Relaxed surfaces of PdSn2 (I41/acd)

Miller indices refer to the conventional cell with roughly a = 6.5 Å, c = 24.5 Å. A slab's termination, or an adsorbate's site, needn't be the most stable one. Unless it was free, the lattice is the bulk crystal's, which may come from another functional.

A (116) slab (32 Pd and 64 Sn atoms), relaxed in r2SCAN:
96
Lattice="9.2366 0 0 0 18.5148 0 0 0 25.4176" pbc="T T F"
Sn 3.497 0.766 7.079
Sn 1.121 10.023 7.079
Sn 5.804 4.883 7.323
Sn 8.051 14.14 7.323
Sn 1.148 4.858 7.352
Sn 3.47 14.115 7.352
Pd 1.238 2.101 7.9
Pd 5.734 2.084 7.927
Pd 8.121 11.342 7.927
Pd 3.38 11.358 7.9
Sn 4.185 8.689 8.042
Sn 0.433 17.946 8.042
Sn 7.332 8.667 8.06
Sn 6.522 17.925 8.06
Pd 3.424 6.03 8.634
Pd 8.112 6.023 8.642
Pd 1.194 15.287 8.634
Pd 5.743 15.281 8.642
Sn 8.095 3.183 8.733
Sn 5.76 12.44 8.733
Sn 3.49 3.303 8.858
Sn 1.139 7.629 8.882
Sn 1.128 12.56 8.858
Sn 3.479 16.886 8.882
Sn 5.774 6.374 10.092
Sn 8.081 15.631 10.092
Sn 1.127 1.449 10.473
Sn 5.787 1.427 10.491
Sn 3.491 10.707 10.473
Sn 8.068 10.684 10.491
Pd 3.471 7.927 10.765
Pd 8.071 7.907 10.805
Pd 1.147 17.184 10.765
Pd 5.784 17.165 10.805
Sn 8.913 5.22 11.137
Sn 4.942 14.478 11.137
Sn 2.597 5.261 11.18
Sn 2.021 14.518 11.18
Pd 3.459 2.589 11.589
Pd 8.07 2.6 11.598
Pd 1.159 11.846 11.589
Pd 5.785 11.858 11.598
Sn 1.148 9.004 11.898
Sn 5.777 8.993 11.947
Sn 3.471 18.262 11.898
Sn 8.078 18.251 11.947
Sn 5.767 4.181 12.103
Sn 8.088 13.438 12.103
Sn 1.148 2.856 13.315
Sn 3.47 12.113 13.315
Sn 3.459 7.301 13.471
Sn 8.089 7.29 13.52
Sn 5.766 16.547 13.52
Sn 1.159 16.558 13.471
Pd 3.452 4.436 13.82
Pd 8.077 4.448 13.828
Pd 1.166 13.694 13.82
Pd 5.778 13.705 13.828
Sn 7.215 1.776 14.238
Sn 6.64 11.033 14.238
Sn 4.294 1.817 14.28
Sn 0.324 11.074 14.28
Pd 1.166 8.387 14.612
Pd 3.453 17.644 14.612
Pd 5.765 8.367 14.652
Pd 8.09 17.625 14.652
Sn 1.169 5.61 14.926
Sn 5.746 5.588 14.944
Sn 8.109 14.845 14.944
Sn 3.45 14.867 14.926
Sn 1.156 0.663 15.326
Sn 3.463 9.921 15.326
Sn 8.098 8.666 16.535
Sn 5.757 17.923 16.535
Sn 8.108 3.734 16.56
Sn 5.746 12.992 16.56
Sn 3.477 3.854 16.685
Sn 1.142 13.111 16.685
Pd 3.494 1.013 16.776
Pd 8.043 1.007 16.784
Pd 1.124 10.271 16.776
Pd 5.812 10.265 16.784
Sn 1.904 7.627 17.357
Sn 5.051 7.606 17.376
Sn 2.714 16.885 17.357
Sn 8.803 16.863 17.376
Pd 5.856 4.936 17.517
Pd 1.115 4.953 17.491
Pd 3.503 14.21 17.491
Pd 7.998 14.194 17.517
Sn 1.186 2.154 18.095
Sn 5.766 2.179 18.065
Sn 3.433 11.411 18.095
Sn 8.088 11.436 18.065
Sn 8.115 6.271 18.339
Sn 5.739 15.529 18.339

A (102) slab (32 Pd and 64 Sn atoms), relaxed in r2SCAN:
96
Lattice="6.5312 0 0 0 27.8208 0 0 0 24.7623" pbc="T T F"
Sn 3.443 6.719 7.147
Sn 6.427 13.612 7.073
Sn 6.354 20.629 7.147
Sn 3.37 27.522 7.073
Pd 1.575 4.875 7.86
Pd 1.768 11.815 7.876
Pd 1.691 18.785 7.86
Pd 1.498 25.725 7.876
Sn 3.302 2.774 8.022
Sn 6.396 2.773 8.036
Sn 3.426 9.693 8.001
Sn 3.401 16.683 8.036
Sn 6.495 16.685 8.022
Sn 6.371 23.603 8.001
Sn 6.515 9.772 8.069
Sn 3.282 23.683 8.069
Sn 4.02 13.007 8.735
Sn 5.777 26.918 8.735
Sn 5.821 5.988 8.791
Sn 3.975 19.899 8.791
Pd 1.514 0.685 8.868
Pd 1.531 7.629 8.924
Pd 1.752 14.595 8.868
Pd 1.735 21.539 8.924
Sn 2.788 5.442 10.11
Sn 0.449 12.402 10.067
Sn 0.478 19.352 10.11
Sn 2.816 26.313 10.067
Pd 4.894 3.707 10.341
Pd 4.857 10.677 10.333
Pd 4.902 17.617 10.341
Pd 4.94 24.587 10.333
Sn 3.237 1.529 10.931
Sn 6.505 1.539 10.944
Sn 3.228 8.495 10.931
Sn 0.029 15.44 10.931
Sn 3.292 15.45 10.944
Sn 0.038 22.405 10.931
Sn 6.471 8.514 10.961
Sn 3.326 22.425 10.961
Pd 4.941 6.305 11.646
Pd 4.857 13.275 11.631
Pd 4.855 20.216 11.646
Pd 4.94 27.186 11.631
Sn 0.597 4.556 11.795
Sn 2.645 11.567 11.777
Sn 2.668 18.467 11.795
Sn 0.621 25.477 11.777
Sn 3.887 3.988 12.985
Sn 5.934 10.998 12.967
Sn 5.91 17.899 12.985
Sn 3.863 24.909 12.967
Pd 1.674 2.279 13.132
Pd 1.59 9.249 13.116
Pd 1.591 16.19 13.132
Pd 1.676 23.16 13.116
Sn 3.239 0.105 13.818
Sn 6.503 0.115 13.831
Sn 0.06 7.04 13.801
Sn 3.304 7.06 13.832
Sn 0.026 14.015 13.818
Sn 3.294 14.025 13.831
Sn 3.205 20.951 13.801
Sn 6.493 20.97 13.832
Pd 1.674 4.878 14.429
Pd 1.637 11.848 14.422
Pd 1.591 18.788 14.429
Pd 1.629 25.758 14.422
Sn 6.082 3.153 14.695
Sn 3.743 10.113 14.652
Sn 3.715 17.063 14.695
Sn 6.054 24.024 14.652
Pd 5.001 7.926 15.838
Pd 4.796 21.836 15.838
Pd 4.779 0.96 15.895
Pd 5.018 14.87 15.895
Sn 2.511 2.547 16.027
Sn 0.71 9.566 15.971
Sn 0.754 16.458 16.027
Sn 2.556 23.477 15.971
Sn 0.017 5.782 16.694
Sn 0.135 12.782 16.726
Sn 3.229 12.78 16.741
Sn 3.249 19.693 16.694
Sn 0.037 26.691 16.741
Sn 3.13 26.692 16.726
Sn 3.105 5.862 16.761
Sn 0.161 19.772 16.761
Pd 4.763 3.74 16.887
Pd 4.957 10.68 16.902
Pd 5.034 17.65 16.887
Pd 4.84 24.591 16.902
Sn 3.088 8.836 17.616
Sn 0.177 22.746 17.616
Sn 0.104 1.943 17.689
Sn 3.161 15.854 17.689

A (110) slab (24 Pd and 48 Sn atoms), relaxed in r2SCAN:
72
Lattice="9.2366 0 0 -4.6183 12.2818 0 0 0 27.5089" pbc="T T F"
Sn 3.464 3.07 7.347
Sn 8.096 0.037 7.977
Sn -1.169 6.104 7.977
Sn 3.489 6.181 8.036
Sn -1.902 9.201 8.003
Sn 4.211 9.221 8.003
Sn -1.18 12.242 8.036
Pd 1.218 1.681 8.245
Pd 5.709 4.46 8.245
Pd 5.7 1.588 8.292
Pd 1.227 4.553 8.292
Sn -1.155 3.07 8.626
Sn 1.155 9.211 9.098
Sn 5.785 6.153 10.31
Sn 1.146 6.258 10.34
Sn 1.163 12.165 10.34
Sn -3.476 12.269 10.31
Sn 4.895 3.041 10.419
Sn 2.032 3.1 10.419
Pd -1.15 7.754 10.411
Pd 3.454 7.784 10.419
Pd -1.145 10.639 10.419
Pd 3.459 10.669 10.411
Sn -3.464 9.211 10.93
Sn -1.155 3.07 11.601
Sn 3.464 0.023 12.617
Sn 8.093 0.046 12.624
Pd 1.155 1.646 12.623
Pd 5.786 1.613 12.622
Pd 1.141 4.528 12.622
Pd 5.773 4.495 12.623
Sn -1.166 6.095 12.624
Sn 3.463 6.118 12.617
Sn -0.285 9.197 12.619
Sn 2.594 9.225 12.619
Sn 3.464 3.07 13.585
Sn -3.464 9.211 13.924
Sn 0.285 3.084 14.89
Sn 6.642 3.056 14.89
Sn 1.166 6.187 14.885
Sn 5.773 6.164 14.891
Pd -1.141 7.754 14.887
Pd 3.464 7.787 14.885
Pd -1.155 10.636 14.885
Pd 3.451 10.669 14.887
Sn 1.143 12.236 14.885
Sn -3.464 12.259 14.891
Sn 1.155 9.211 15.908
Sn 3.464 3.07 16.579
Pd 1.145 1.643 17.09
Pd 5.778 1.613 17.098
Pd 1.15 4.528 17.098
Pd 5.783 4.498 17.09
Sn -2.032 9.182 17.09
Sn 4.341 9.24 17.09
Sn 3.476 0.012 17.199
Sn 8.074 0.117 17.169
Sn -1.146 6.024 17.169
Sn 3.451 6.129 17.199
Sn -1.155 3.07 18.411
Sn 1.155 9.211 18.883
Pd -1.227 7.729 19.217
Pd 3.537 10.694 19.217
Pd 3.527 7.822 19.264
Pd -1.218 10.601 19.264
Sn 1.18 0.04 19.473
Sn 1.902 3.08 19.505
Sn 5.025 3.06 19.505
Sn 5.747 6.101 19.473
Sn 1.169 6.178 19.532
Sn 1.14 12.245 19.532
Sn -3.464 9.211 20.162

A (112) slab (24 Pd and 48 Sn atoms), relaxed in r2SCAN:
72
Lattice="9.2366 0 0 0 13.1214 0 0 0 27.2483" pbc="T T F"
Sn 6.306 4.856 7.227
Sn 0.584 4.853 7.259
Sn 8.051 1.122 8.231
Sn 3.451 4.219 8.236
Sn 1.158 7.716 8.202
Sn 3.474 1.078 8.269
Sn 5.798 7.647 8.259
Sn 5.772 10.768 8.552
Pd 1.211 2.657 8.966
Pd 5.692 2.669 8.971
Pd 3.531 9.117 9.026
Pd 8.041 9.183 9.011
Sn 8.072 3.762 9.876
Sn 1.165 10.361 9.853
Pd 3.532 11.9 9.872
Pd 8.004 11.925 9.89
Pd 1.168 5.38 9.987
Pd 5.771 5.375 9.993
Sn 1.14 0.291 10.287
Sn 5.775 0.347 10.361
Sn 3.459 6.818 10.373
Sn 8.104 6.888 10.362
Sn 2.016 3.244 11.509
Sn 4.894 3.261 11.528
Sn 4.327 9.822 11.536
Sn 7.21 9.827 11.532
Sn 3.465 12.717 12.541
Sn 1.167 6.16 12.606
Sn 5.767 6.169 12.612
Sn 8.085 12.697 12.551
Sn 8.083 2.799 12.708
Sn 1.16 9.403 12.682
Pd 1.147 1.091 13.038
Pd 8.105 7.704 13.049
Pd 5.785 1.122 13.055
Pd 3.447 7.717 13.062
Pd 1.171 3.779 14.187
Pd 5.75 3.792 14.2
Pd 3.471 10.405 14.21
Pd 8.07 10.374 14.193
Sn 5.771 8.697 14.541
Sn 3.458 2.093 14.566
Sn 3.451 5.336 14.642
Sn 8.088 5.326 14.636
Sn 1.153 11.901 14.707
Sn 5.769 11.92 14.697
Sn 0.291 1.674 15.712
Sn 6.645 1.669 15.717
Sn 8.961 8.235 15.721
Sn 2.603 8.252 15.739
Sn 5.751 4.608 16.886
Sn 1.159 4.678 16.875
Sn 8.08 11.149 16.887
Sn 3.479 11.204 16.961
Pd 3.45 6.116 17.262
Pd 8.084 6.121 17.255
Sn 3.454 1.134 17.395
Sn 5.783 7.734 17.373
Pd 1.086 12.718 17.376
Pd 5.851 12.692 17.358
Pd 5.814 2.313 18.238
Pd 1.088 2.379 18.223
Pd 3.407 8.839 18.282
Pd 8.163 8.827 18.277
Sn 8.083 0.727 18.696
Sn 3.461 3.78 19.046
Sn 8.056 3.849 18.989
Sn 1.167 7.277 19.013
Sn 1.144 10.418 18.979
Sn 5.804 10.374 19.017
Sn 4.034 6.643 19.99
Sn 7.548 6.64 20.021

A (103) slab (16 Pd and 32 Sn atoms), relaxed in r2SCAN with the first 20 atoms held:
48
Lattice="6.5312 0 0 -3.2656 15.7105 0 0 0 23.7289" pbc="T T F"
Sn -0.006 6.547 9.95
Sn 3.26 6.547 9.95
Sn 0.595 2.481 10.123
Pd 4.898 4.25 10.207
Pd -1.633 15.68 10.969
Sn 3.861 1.739 11.053
Sn 0 13.38 11.231
Sn 3.266 13.387 11.222
Sn 2.671 9.318 11.399
Pd -1.633 11.087 11.483
Pd 1.633 6.807 12.246
Sn -0.595 8.576 12.33
Sn 0.006 4.51 12.503
Sn 3.271 4.51 12.503
Sn 5.936 0.445 12.676
Pd 1.633 2.214 12.76
Pd 1.633 13.644 13.522
Sn -0.595 15.413 13.606
Sn 0 11.344 13.784
Sn 3.266 11.351 13.775
Sn -0.183 12.362 7.15
Sn 3.38 8.331 7.325
Sn -0.059 8.404 7.332
Pd 1.712 10.478 7.503
Sn -0.242 4.155 7.706
Pd 1.596 6.205 7.843
Sn 2.882 3.744 8.323
Pd 4.902 1.807 8.62
Sn 3.979 11.34 8.647
Sn -0.039 15.274 8.58
Sn 3.309 15.295 8.627
Pd 1.701 13.011 9.061
Pd -1.637 8.8 9.761
Sn 0.519 10.552 9.818
Sn 3.788 7.36 13.923
Pd 1.615 9.093 13.969
Pd 4.983 4.888 14.655
Pd 4.859 0.387 15.114
Sn 0.02 2.598 15.117
Sn 3.204 2.632 15.145
Sn 0.724 6.535 15.072
Sn -2.907 14.173 15.447
Pd -1.592 11.703 15.887
Sn 0.232 13.754 16.021
Pd 4.987 7.401 16.236
Sn 0.129 9.533 16.412
Sn 3.234 9.521 16.376
Sn 3.094 5.486 16.548

A (104) slab (40 Pd and 80 Sn atoms), relaxed in r2SCAN:
120
Lattice="6.5312 0 0 0 35.8592 0 0 0 24.0431" pbc="T T F"
Sn 0.221 0.464 7.265
Sn 3.528 9.394 7.272
Sn 3.045 18.393 7.265
Sn 6.269 27.323 7.272
Sn 3.211 4.715 7.453
Sn 6.53 4.784 7.474
Sn 0.06 13.735 7.462
Sn 3.383 13.711 7.458
Sn 0.054 22.644 7.453
Sn 3.267 22.714 7.474
Sn 6.414 31.64 7.458
Sn 3.205 31.665 7.462
Pd 4.925 2.46 7.699
Sn 0.322 8.933 7.713
Pd 1.762 11.435 7.694
Sn 6.256 17.878 7.738
Pd 4.872 20.39 7.699
Sn 2.943 26.862 7.713
Pd 1.504 29.365 7.694
Sn 3.541 35.808 7.738
Pd 4.825 6.983 7.841
Pd 1.768 15.958 7.827
Pd 4.972 24.913 7.841
Pd 1.498 33.888 7.827
Sn 2.49 7.285 9.239
Sn 0.776 25.215 9.239
Sn 4.076 16.287 9.274
Sn 5.721 34.217 9.274
Sn 0.015 11.404 9.739
Sn 3.25 29.333 9.739
Pd 1.569 0.146 9.809
Sn 3.204 2.427 9.759
Sn 0.018 2.454 9.815
Pd 4.926 9.121 9.807
Sn 3.36 11.414 9.829
Pd 1.697 18.076 9.809
Sn 0.061 20.357 9.759
Sn 3.247 20.384 9.815
Pd 4.871 27.05 9.807
Sn 6.436 29.343 9.829
Pd 1.598 4.735 9.917
Pd 4.952 13.709 9.911
Pd 1.668 22.665 9.917
Pd 4.845 31.638 9.911
Sn 5.945 6.507 10.199
Sn 0.617 15.456 10.163
Sn 3.852 24.436 10.199
Sn 2.649 33.386 10.163
Sn 3.831 5.009 11.597
Sn 2.704 13.973 11.582
Sn 5.966 22.939 11.597
Sn 0.562 31.903 11.582
Sn 3.22 0.086 12.022
Sn 6.44 0.086 12.022
Pd 4.855 2.389 12.042
Pd 1.62 6.749 12
Sn 3.247 9.02 11.987
Pd 1.646 11.353 12.043
Pd 4.942 15.713 12.001
Sn 0.045 18.016 12.022
Sn 3.357 18.016 12.022
Pd 4.942 20.318 12.042
Pd 1.646 24.679 12
Sn 0.019 26.949 11.987
Pd 1.62 29.282 12.043
Pd 4.855 33.643 12.001
Sn 0.019 9.082 12.056
Sn 3.247 27.012 12.056
Sn 5.966 13.092 12.447
Sn 3.831 31.022 12.447
Sn 0.562 4.128 12.461
Sn 2.704 22.058 12.461
Sn 3.852 11.595 13.844
Sn 5.945 29.525 13.844
Sn 2.649 2.646 13.88
Sn 0.617 20.575 13.88
Pd 4.845 4.393 14.132
Pd 1.668 13.366 14.126
Pd 4.952 22.323 14.132
Pd 1.598 31.296 14.126
Pd 1.569 0.026 14.234
Sn 6.436 6.688 14.214
Pd 4.871 8.981 14.236
Sn 3.247 15.648 14.228
Pd 1.697 17.956 14.234
Sn 3.36 24.618 14.214
Pd 4.926 26.911 14.236
Sn 0.018 33.577 14.228
Sn 3.25 6.698 14.304
Sn 0.061 15.674 14.284
Sn 0.015 24.628 14.304
Sn 3.204 33.604 14.284
Sn 5.721 1.815 14.769
Sn 0.776 10.817 14.804
Sn 4.076 19.744 14.769
Sn 2.49 28.746 14.804
Pd 1.498 2.143 16.216
Pd 4.972 11.119 16.202
Pd 1.768 20.073 16.216
Pd 4.825 29.048 16.202
Sn 3.541 0.223 16.305
Pd 1.504 6.666 16.349
Sn 2.943 9.169 16.33
Pd 4.872 15.642 16.344
Sn 6.256 18.153 16.305
Pd 1.762 24.596 16.349
Sn 0.322 27.099 16.33
Pd 4.925 33.571 16.344
Sn 3.205 4.367 16.581
Sn 6.414 4.391 16.585
Sn 3.267 13.318 16.57
Sn 0.054 13.387 16.591
Sn 0.06 22.296 16.581
Sn 3.383 22.321 16.585
Sn 6.53 31.247 16.57
Sn 3.211 31.317 16.591
Sn 6.269 8.708 16.771
Sn 3.045 17.638 16.778
Sn 3.528 26.638 16.771
Sn 0.221 35.568 16.778

A (114) slab (24 Pd and 48 Sn atoms), relaxed in r2SCAN with the first 30 atoms held:
72
Lattice="9.2366 0 0 4.6183 15.3674 0 0 0 25.3593" pbc="T T F"
Sn 2.622 1.116 10.834
Sn 8.924 1.116 10.834
Sn 5.777 4.956 10.837
Sn 10.387 4.961 10.831
Sn 5.769 12.639 10.837
Sn 10.395 12.644 10.831
Sn 3.464 8.294 11.507
Pd 5.773 9.947 11.697
Pd 10.391 9.947 11.697
Pd 8.082 13.949 11.817
Pd 12.7 13.949 11.817
Sn 5.773 0.234 12.007
Sn 3.46 3.573 12.676
Sn 8.086 3.568 12.683
Sn 6.614 7.412 12.68
Sn 9.55 7.412 12.68
Sn 3.46 11.252 12.683
Sn 8.086 11.256 12.676
Sn 5.773 14.59 13.352
Pd 3.464 0.876 13.542
Pd 8.082 0.876 13.542
Pd 5.773 4.877 13.662
Pd 10.391 4.877 13.662
Sn 3.464 6.53 13.853
Sn 1.159 2.18 14.528
Sn 5.769 2.185 14.522
Sn 5.777 9.868 14.522
Sn 10.387 9.864 14.528
Sn 8.924 13.708 14.525
Sn 11.859 13.708 14.525
Sn 5.784 15.219 7.219
Sn 10.4 15.292 7.25
Sn 8.106 11.151 7.649
Pd 5.849 12.612 8.194
Pd 10.352 12.621 8.203
Pd 8.126 1.146 8.337
Pd 3.437 1.177 8.32
Sn 1.146 2.792 8.353
Sn 12.713 13.826 8.833
Sn 5.04 10.067 8.916
Sn 11.162 10.062 8.919
Sn 3.464 6.326 9.032
Sn 8.086 6.271 9.002
Sn 8.101 13.946 8.96
Sn 5.788 2.043 9.539
Pd 3.411 3.637 9.91
Pd 8.129 3.635 9.913
Pd 5.791 7.619 10.041
Pd 10.383 7.615 10.034
Sn 8.091 9.253 9.957
Pd 5.792 7.191 15.345
Sn 8.09 5.515 15.434
Pd 10.387 7.216 15.361
Pd 3.429 11.185 15.409
Pd 8.104 11.185 15.394
Sn 5.78 12.776 15.848
Sn 8.106 0.823 16.396
Sn 1.898 4.729 16.443
Sn 5.046 4.711 16.438
Sn 3.486 8.455 16.412
Sn 8.067 8.513 16.413
Sn 3.475 0.932 16.496
Pd 8.132 13.564 17.086
Pd 12.671 13.562 17.1
Pd 1.116 2.145 17.164
Pd 5.848 2.139 17.16
Sn 10.393 11.833 17.319
Sn 8.098 3.603 17.774
Sn 7.511 10.99 18.149
Sn 10.393 14.893 18.116
Sn 4.015 10.978 18.157
Sn 5.796 14.879 18.167
